Relaxed crystal structures

Ba3Ga2C12 (P-6m2), relaxed in r2SCAN+rVV10:
{"group": "P-6m2", "cell": {"a": 4.321, "c": 15.482}, "sites": [["Ba", "1c", "1/3", "2/3", 0], ["Ba", "2g", 0, 0, 0.3429], ["Ga", "1d", "1/3", "2/3", 0.5], ["Ga", "1f", "2/3", "1/3", 0.5], ["C", "12o", 0.3333, -0.0001, 0.1704]]}

Ba7Ga6C36 (P-62m), relaxed in r2SCAN+rVV10:
{"group": "P-62m", "cell": {"a": 7.457, "c": 15.371}, "sites": [["Ba", "1a", 0, 0, 0], ["Ba", "6i", 0.3334, 0, 0.3415], ["Ga", "1b", 0, 0, 0.5], ["Ga", "2d", "1/3", "2/3", 0.5], ["Ga", "3g", 0.6667, 0, 0.5], ["C", "12l", 0.1116, 0.2231, 0.168], ["C", "12l", 0.4451, 0.2225, 0.165], ["C", "12l", 0.1112, 0.5555, 0.1649]]}

Ba7Ga6C36 (P-62m), relaxed in r2SCAN:
{"group": "P-62m", "cell": {"a": 7.464, "c": 15.528}, "sites": [["Ba", "1a", 0, 0, 0], ["Ba", "6i", 0.333, 0, 0.3421], ["Ga", "1b", 0, 0, 0.5], ["Ga", "2d", "1/3", "2/3", 0.5], ["Ga", "3g", 0.6666, 0, 0.5], ["C", "12l", 0.1115, 0.2231, 0.1685], ["C", "12l", 0.4452, 0.2225, 0.1664], ["C", "12l", 0.1112, 0.5555, 0.1665]]}

Ba9Ga8C48 (P-6m2), relaxed in r2SCAN+rVV10:
{"group": "P-6m2", "cell": {"a": 8.603, "c": 15.329}, "sites": [["Ba", "1a", 0, 0, 0], ["Ba", "2h", "1/3", "2/3", 0.3415], ["Ba", "6n", 0.8331, 0.1669, 0.3414], ["Ga", "1b", 0, 0, 0.5], ["Ga", "3k", 0.5, 0.5, 0.5], ["Ga", "1f", "2/3", "1/3", 0.5], ["Ga", "3k", 0.1667, 0.8333, 0.5], ["C", "12o", 0.1675, 0, 0.1675], ["C", "12o", 0.3338, 0.0001, 0.1635], ["C", "12o", 0.1668, 0.5004, 0.1629], ["C", "12o", 0.5004, 0.1667, 0.163]]}

Ba9Zn8C48 (P-6m2), relaxed in r2SCAN+rVV10:
{"group": "P-6m2", "cell": {"a": 8.603, "c": 15.314}, "sites": [["Ba", "1a", 0, 0, 0], ["Ba", "2h", "1/3", "2/3", 0.3398], ["Ba", "6n", 0.8328, 0.1672, 0.3404], ["Zn", "1b", 0, 0, 0.5], ["Zn", "3k", 0.4996, 0.5004, 0.5], ["Zn", "1f", "2/3", "1/3", 0.5], ["Zn", "3k", 0.1665, 0.8335, 0.5], ["C", "12o", 0.1675, 0, 0.168], ["C", "12o", 0.3339, 0.0001, 0.1641], ["C", "12o", 0.1668, 0.5004, 0.1634], ["C", "12o", 0.5003, 0.1667, 0.1635]]}

Ba11Ga9C60 (Amm2), relaxed in r2SCAN+rVV10:
{"group": "Amm2", "cell": {"a": 15.147, "b": 21.488, "c": 7.447}, "sites": [["Ba", "2a", 0, 0, 0], ["Ba", "4c", 0.3435, 0, 0.6685], ["Ba", "8f", 0.3376, 0.2004, 0.6645], ["Ba", "8f", 0.3434, 0.4014, 0.6631], ["Ga", "4e", 0.5, 0.2002, 0.0013], ["Ga", "4e", 0.5, 0.3999, -0.0026], ["Ga", "2b", 0.5, 0, 0.3321], ["Ga", "4e", 0.5, 0.2009, 0.3336], ["Ga", "4e", 0.5, 0.398, 0.3286], ["C", "8f", 0.1681, 0.0671, -0.0025], ["C", "8f", 0.1621, 0.1337, -0.0022], ["C", "8f", 0.1574, 0.2667, -0.0022], ["C", "8f", 0.1588, 0.3332, -0.0023], ["C", "8f", 0.1646, 0.4665, -0.0023], ["C", "8f", 0.1687, 0.0336, 0.1651], ["C", "8f", 0.1607, 0.1669, 0.1644], ["C", "8f", 0.1577, 0.2334, 0.1644], ["C", "8f", 0.1601, 0.3664, 0.1642], ["C", "8f", 0.1635, 0.4332, 0.1637], ["C", "8f", 0.1683, 0.0336, 0.8301], ["C", "8f", 0.1591, 0.1669, 0.8308], ["C", "8f", 0.1574, 0.2333, 0.8311], ["C", "8f", 0.1617, 0.3665, 0.8313], ["C", "8f", 0.1641, 0.4331, 0.8314]]}

Ba11Ga9C60 (Cm), relaxed in r2SCAN+rVV10:
{"group": "Cm", "cell": {"a": 7.444, "b": 21.495, "c": 13.586, "beta": 89.98}, "sites": [["Ba", "2a", 0.6667, 0, 0.319], ["Ba", "4b", 0.6653, 0.1977, 0.3114], ["Ba", "4b", 0.6529, 0.4015, 0.3158], ["Ba", "2a", -0.0026, 0, 0.6649], ["Ba", "2a", 0.5703, 0, 0.6724], ["Ba", "4b", 0.2006, 0.1294, 0.6723], ["Ba", "4b", 0.6745, 0.1961, 0.6708], ["Ga", "4b", -0.0044, 0.2003, 0.4921], ["Ga", "4b", -0.007, 0.4008, 0.4827], ["Ga", "2a", 0.3023, 0, 0.4869], ["Ga", "4b", 0.3305, 0.202, 0.4757], ["Ga", "4b", 0.3311, 0.4035, 0.5035], ["C", "4b", -0.0058, 0.0667, 0.1127], ["C", "4b", -0.0057, 0.1333, 0.1121], ["C", "4b", -0.0057, 0.2667, 0.1112], ["C", "4b", -0.0058, 0.3333, 0.1117], ["C", "4b", -0.0058, 0.4667, 0.1147], ["C", "4b", 0.1609, 0.0334, 0.1134], ["C", "4b", 0.1608, 0.1667, 0.1125], ["C", "4b", 0.1608, 0.2334, 0.1114], ["C", "4b", 0.1608, 0.3667, 0.1116], ["C", "4b", 0.1608, 0.4334, 0.1136], ["C", "4b", 0.8273, 0.0333, 0.1135], ["C", "4b", 0.8274, 0.1667, 0.111], ["C", "4b", 0.8274, 0.2333, 0.1109], ["C", "4b", 0.8274, 0.3667, 0.113], ["C", "4b", 0.8275, 0.4333, 0.1139], ["C", "4b", 0.1612, 0.0335, 0.8707], ["C", "4b", 0.1611, 0.1666, 0.8766], ["C", "4b", 0.1611, 0.2334, 0.8737], ["C", "4b", 0.1609, 0.3667, 0.8734], ["C", "4b", 0.1609, 0.4332, 0.8736], ["C", "4b", 0.3284, 0.0667, 0.8739], ["C", "4b", 0.3277, 0.1334, 0.8767], ["C", "4b", 0.3275, 0.2667, 0.8735], ["C", "4b", 0.3279, 0.3333, 0.873], ["C", "4b", 0.3273, 0.4667, 0.8703], ["C", "4b", -0.0052, 0.0668, 0.87], ["C", "4b", -0.0056, 0.1336, 0.8728], ["C", "4b", -0.0056, 0.2667, 0.8727], ["C", "4b", -0.0056, 0.3333, 0.874], ["C", "4b", -0.0053, 0.4667, 0.8771]]}

Ba11Ga9C60 (Amm2), relaxed in r2SCAN+rVV10:
{"group": "Amm2", "cell": {"a": 15.315, "b": 21.473, "c": 7.455}, "sites": [["Ba", "2a", 0, 0, 0], ["Ba", "4d", 0, 0.3956, -0.0032], ["Ba", "8f", 0.3415, 0.1978, 0.6626], ["Ba", "8f", 0.3465, 0.406, 0.6643], ["Ga", "4e", 0.5, 0.1946, -0.0081], ["Ga", "4e", 0.5, 0.3949, 1.0033], ["Ga", "2b", 0.5, 0, 0.4015], ["Ga", "4e", 0.5, 0.2029, 0.3265], ["Ga", "4e", 0.5, 0.4141, 0.3262], ["C", "8f", 0.171, 0.0667, -0.0026], ["C", "8f", 0.1678, 0.1335, -0.002], ["C", "8f", 0.1662, 0.2664, -0.0018], ["C", "8f", 0.1697, 0.333, -0.0018], ["C", "8f", 0.1723, 0.4667, -0.0014], ["C", "8f", 0.1707, 0.0334, 0.1648], ["C", "8f", 0.1684, 0.1669, 0.1644], ["C", "8f", 0.1666, 0.2334, 0.1648], ["C", "8f", 0.1695, 0.3666, 0.1652], ["C", "8f", 0.1721, 0.4334, 0.1646], ["C", "8f", 0.1721, 0.0334, 0.8308], ["C", "8f", 0.1664, 0.1667, 0.8316], ["C", "8f", 0.1663, 0.2333, 0.8315], ["C", "8f", 0.1715, 0.3665, 0.8313], ["C", "8f", 0.1708, 0.4332, 0.8318]]}
